Relaxed structures: LaSi on GaSb(110)

The contact is strained to fit the semiconductor's face, in one or more orientations, and the learned potential PET-MAD chose the terminations. DFT then relaxed each cell, with the semiconductor's middle held.

A periodic cell with two interfaces (Ga24La19Sb23Si12), relaxed in r2SCAN:
78
Lattice="0 6.1322 0 -8.6722 0 0 1.2889 -1.2824 40.9914" pbc="T T T"
Ga -4.336 0 1.084
Ga 0 0 1.084
Sb -6.504 1.533 1.084
Sb -2.168 1.533 1.084
Ga -6.504 3.066 3.252
Ga -2.168 3.066 3.252
Sb -4.336 4.599 3.252
Sb 0 4.599 3.252
Ga -4.336 0 5.42
Ga 0 0 5.42
Sb -6.504 1.533 5.42
Sb -2.168 1.533 5.42
Ga -2.19 3.058 7.52
Ga -6.476 3.032 7.619
Sb 0.036 4.595 7.592
Sb -4.391 4.688 7.644
Ga 0.244 0.196 9.651
Sb -2.126 1.524 9.73
Ga -4.631 0.155 9.967
Sb -6.574 1.959 10.043
La -2.317 4.575 10.33
Sb 0.305 4.812 12.246
Sb -4.101 3.111 12.444
La -5.244 0.137 13.142
La -0.985 1.74 13.073
Ga -2.279 4.906 13.535
Ga -6.442 3.486 13.853
Si -7.186 1.718 15.435
Si -2.829 0.183 15.492
La 0.187 4.906 15.562
La -4.015 3.144 15.653
La -5.331 0.075 17.382
La -0.962 1.779 17.456
Si -6.622 3.121 17.455
Si -2.263 4.874 17.503
La -4.122 3.171 19.422
La 0.222 4.829 19.419
Si -2.84 0.146 19.457
Si -7.155 1.73 19.457
La -5.305 0.118 21.44
La -0.978 1.759 21.438
Si -6.603 3.227 21.402
Si -2.274 4.795 21.405
Si -2.819 0.058 23.382
Si -7.151 1.819 23.37
La -4.118 3.15 23.445
La 0.212 4.865 23.43
La -5.351 0.09 25.238
La -0.991 1.844 25.219
Si -6.613 3.224 25.411
Si -2.299 4.803 25.438
Ga -2.864 0.429 27.119
Ga -7.372 1.606 27.179
La -4.159 3.303 27.768
La 0.224 4.712 27.779
Sb -5.338 0.273 28.431
Ga -0.91 1.362 28.538
Sb -1.654 3.397 30.082
Sb -6.477 4.358 30.732
La -3.021 0.274 30.755
La -7.469 1.373 30.983
Ga -4.094 3.084 31.543
Sb -0.925 0.191 33.334
Sb -5.265 0.414 33.368
Ga -3.24 4.703 33.357
Ga -7.33 4.796 33.356
Ga -5.215 1.784 35.571
Ga -0.879 1.784 35.571
Sb -7.383 3.317 35.571
Sb -3.047 3.317 35.571
Sb -5.215 0.251 37.739
Sb -0.879 0.251 37.739
Ga -7.383 4.85 37.739
Ga -3.047 4.85 37.739
Ga -5.215 1.784 39.907
Ga -0.879 1.784 39.907
Sb -7.383 3.317 39.907
Sb -3.047 3.317 39.907
